Relaxed structures: P43212 ZnP2(001) on P-3m1 Nd2O3(01-11)

3 cells of ZnP2(001) on 3 of Nd2O3(01-11), with [110] along [1-213]; the film is strained by +4.7% and −1.0% in the plane and −1.2% along its normal. The learned potential PET-MAD placed the film on the substrate, for up to three pairs of terminations. DFT then relaxed up to 6 Å on each side of the interface, with the rest of the substrate held and the rest of the film rigid, and the same atoms of each slab alone.

The interface (42 Nd, 63 O, 48 P and 24 Zn atoms), relaxed in r2SCAN+rVV10:
177
Lattice="-1.9206 6.8462 0 -11.5235 0 0 0 0 51.2" pbc="T T F"
O -9.603 5.877 6.606
O -5.762 5.877 6.606
O -1.921 5.877 6.606
Nd -11.526 4.708 7.247
Nd -7.685 4.708 7.247
Nd -3.844 4.708 7.247
O -9.602 2.781 7.642
O -5.761 2.781 7.642
O -1.92 2.781 7.642
Nd -11.524 1.029 7.769
Nd -7.683 1.029 7.769
Nd -3.842 1.029 7.769
O -11.522 6.766 8.48
O -7.681 6.766 8.48
O -3.84 6.766 8.48
O -11.522 4.23 9.535
O -7.681 4.23 9.535
O -3.84 4.23 9.535
Nd -9.603 3.062 10.224
Nd -5.762 3.062 10.224
Nd -1.921 3.062 10.224
O -11.524 1.26 10.417
O -7.683 1.26 10.417
O -3.842 1.26 10.417
Nd -11.523 6.3 10.763
Nd -7.681 6.3 10.763
Nd -3.84 6.3 10.763
O -9.601 5.154 11.442
O -5.759 5.154 11.442
O -1.918 5.154 11.442
O -9.603 2.55 12.597
O -5.762 2.55 12.597
O -1.921 2.55 12.597
Nd -11.524 1.449 13.254
Nd -7.682 1.449 13.254
Nd -3.841 1.449 13.254
O -11.524 6.465 13.505
O -7.682 6.465 13.505
O -3.841 6.465 13.505
Nd -9.603 4.635 13.756
Nd -5.762 4.635 13.756
Nd -1.921 4.635 13.756
O -11.524 3.535 14.413
O -7.682 3.535 14.413
O -3.841 3.535 14.413
O -11.524 0.933 15.504
O -7.682 0.933 15.504
O -3.841 0.933 15.504
Nd -11.524 6.679 16.161
Nd -7.682 6.679 16.161
Nd -3.841 6.679 16.161
O -9.603 4.849 16.413
O -5.762 4.849 16.413
O -1.921 4.849 16.413
Nd -11.524 3.019 16.664
Nd -7.682 3.019 16.664
Nd -3.841 3.019 16.664
O -9.603 1.919 17.321
O -5.762 1.919 17.321
O -1.921 1.919 17.321
O -11.524 6.163 18.412
O -7.682 6.163 18.412
O -3.841 6.163 18.412
Nd -9.603 5.063 19.069
Nd -5.762 5.063 19.069
Nd -1.921 5.063 19.069
O -11.524 3.233 19.32
O -7.682 3.233 19.32
O -3.841 3.233 19.32
Nd -9.603 1.403 19.571
Nd -5.762 1.403 19.571
Nd -1.921 1.403 19.571
O -11.524 0.302 20.228
O -7.682 0.302 20.228
O -3.841 0.302 20.228
O -9.619 4.502 21.32
O -5.76 4.513 21.313
O -1.909 4.542 21.306
Nd -11.569 3.408 22.022
Nd -7.679 3.442 21.965
Nd -3.801 3.433 21.978
O -1.913 1.62 22.148
O -9.662 1.595 22.334
O -5.707 1.645 22.366
Nd -9.622 6.571 22.509
Nd -5.742 6.639 22.495
Nd -1.935 6.634 22.477
O -3.839 5.518 23.085
O -11.533 5.469 23.16
O -7.688 5.487 23.156
O -7.746 2.877 24.192
O -11.632 2.954 24.337
O -3.672 3.019 24.264
Nd -9.643 1.709 24.809
Nd -5.689 1.927 24.792
O -11.457 0.044 24.95
O -3.767 0.236 24.957
O -9.678 6.792 24.985
Nd -1.96 1.915 25.216
Nd -3.861 5.173 25.309
Nd -7.773 4.912 25.358
Nd -11.539 5.026 25.42
O -5.748 4.056 25.633
O -9.592 3.588 26.157
O -2.018 4.081 26.393
P -1.546 0.452 28.012
P -6.181 2.892 28.145
Zn -9.867 3.151 28.058
Zn -2.604 4.861 28.121
P -10.681 5.372 28.353
Zn -5.447 0.716 28.555
P -11.439 1.575 29.176
P -3.279 0.348 29.328
P -4.443 3.78 29.31
P -7.915 2.745 29.423
P -12.375 5.003 29.626
P -9.027 6.202 29.552
P -12.36 3.004 30.588
P -5.3 5.342 30.566
P -8.017 0.938 30.733
Zn -3.171 2.306 30.721
Zn -10.321 0.198 30.796
Zn -7.653 4.673 30.776
Zn -11.178 3.372 32.61
Zn -4.15 5.664 32.612
Zn -6.69 1.129 32.651
P -4.381 1.878 32.724
P -8.862 4.165 32.738
P -1.857 6.457 32.756
P -11.456 1.413 33.94
P -4.414 3.695 33.94
P -8.895 5.977 33.94
P -3.37 0.379 34.011
P -7.851 2.661 34.011
P -12.333 4.943 34.011
P -1.815 1.391 35.15
P -6.296 3.673 35.15
P -10.778 5.955 35.15
Zn -9.474 1.403 35.292
Zn -2.431 3.685 35.292
Zn -6.913 5.967 35.292
Zn -1.578 0.212 37.157
Zn -6.06 2.494 37.157
Zn -10.541 4.777 37.157
P -5.414 0.206 37.318
P -9.895 2.488 37.318
P -2.853 4.77 37.318
P -3.563 0.291 38.486
P -11.488 1.408 38.485
P -8.044 2.573 38.486
P -4.446 3.69 38.485
P -12.525 4.855 38.486
P -8.927 5.972 38.485
P -3.491 2.157 39.699
P -7.972 4.439 39.699
P -12.453 6.721 39.699
Zn -8.207 0.632 39.854
Zn -1.165 2.914 39.854
Zn -5.647 5.196 39.854
Zn -4.722 1.886 41.68
Zn -9.204 4.168 41.68
Zn -2.162 6.45 41.68
P -7.021 1.14 41.808
P -11.502 3.422 41.808
P -4.46 5.704 41.808
P -11.436 1.593 42.972
P -4.394 3.874 42.972
P -8.875 6.157 42.972
P -3.632 0.319 43.101
P -8.113 2.601 43.101
P -12.595 4.883 43.101
Zn -2.054 1.835 43.935
Zn -6.535 4.117 43.935
Zn -11.016 6.399 43.935
P -9.688 1.768 44.382
P -2.646 4.05 44.382
P -7.127 6.332 44.382

The strained slab of P43212 ZnP2(001) alone (48 P and 24 Zn atoms), relaxed in r2SCAN+rVV10:
72
Lattice="-1.9206 6.8462 0 -11.5235 0 0 0 0 30.24" pbc="T T F"
P -1.64 0.787 6.951
P -6.121 3.069 6.951
P -10.602 5.351 6.951
Zn -5.456 0.866 7.382
Zn -9.938 3.148 7.382
Zn -2.895 5.43 7.382
P -3.34 0.551 8.304
P -11.55 1.668 8.281
P -7.821 2.833 8.304
P -4.507 3.95 8.281
P -12.302 5.115 8.304
P -8.989 6.232 8.282
P -7.939 0.951 9.521
P -12.42 3.233 9.521
P -5.378 5.515 9.521
Zn -10.26 0.213 9.663
Zn -3.218 2.495 9.663
Zn -7.699 4.777 9.663
Zn -6.713 1.211 11.513
Zn -11.194 3.493 11.513
Zn -4.152 5.776 11.513
P -4.405 1.983 11.627
P -8.886 4.265 11.627
P -1.844 6.547 11.627
P -11.465 1.515 12.824
P -4.423 3.797 12.824
P -8.904 6.08 12.824
P -3.379 0.481 12.895
P -7.86 2.763 12.895
P -12.342 5.045 12.895
P -1.824 1.493 14.034
P -6.305 3.775 14.034
P -10.787 6.057 14.034
Zn -9.482 1.505 14.176
Zn -2.44 3.787 14.176
Zn -6.922 6.069 14.176
Zn -1.587 0.315 16.041
Zn -6.069 2.597 16.041
Zn -10.55 4.879 16.041
P -5.423 0.308 16.202
P -9.904 2.59 16.202
P -2.862 4.872 16.202
P -3.571 0.393 17.37
P -11.497 1.511 17.369
P -8.053 2.675 17.37
P -4.455 3.793 17.369
P -12.534 4.957 17.37
P -8.936 6.075 17.369
P -3.499 2.26 18.583
P -7.981 4.542 18.583
P -12.462 6.824 18.583
Zn -8.216 0.734 18.738
Zn -1.174 3.016 18.738
Zn -5.656 5.299 18.738
Zn -4.731 1.988 20.564
Zn -9.213 4.27 20.564
Zn -2.171 6.552 20.564
P -7.029 1.242 20.692
P -11.511 3.524 20.692
P -4.469 5.807 20.692
P -11.445 1.695 21.856
P -4.403 3.977 21.856
P -8.884 6.259 21.856
P -3.641 0.421 21.985
P -8.122 2.703 21.985
P -12.604 4.985 21.985
Zn -2.062 1.937 22.819
Zn -6.544 4.219 22.819
Zn -11.025 6.501 22.819
P -9.697 1.87 23.265
P -2.655 4.152 23.265
P -7.136 6.434 23.265
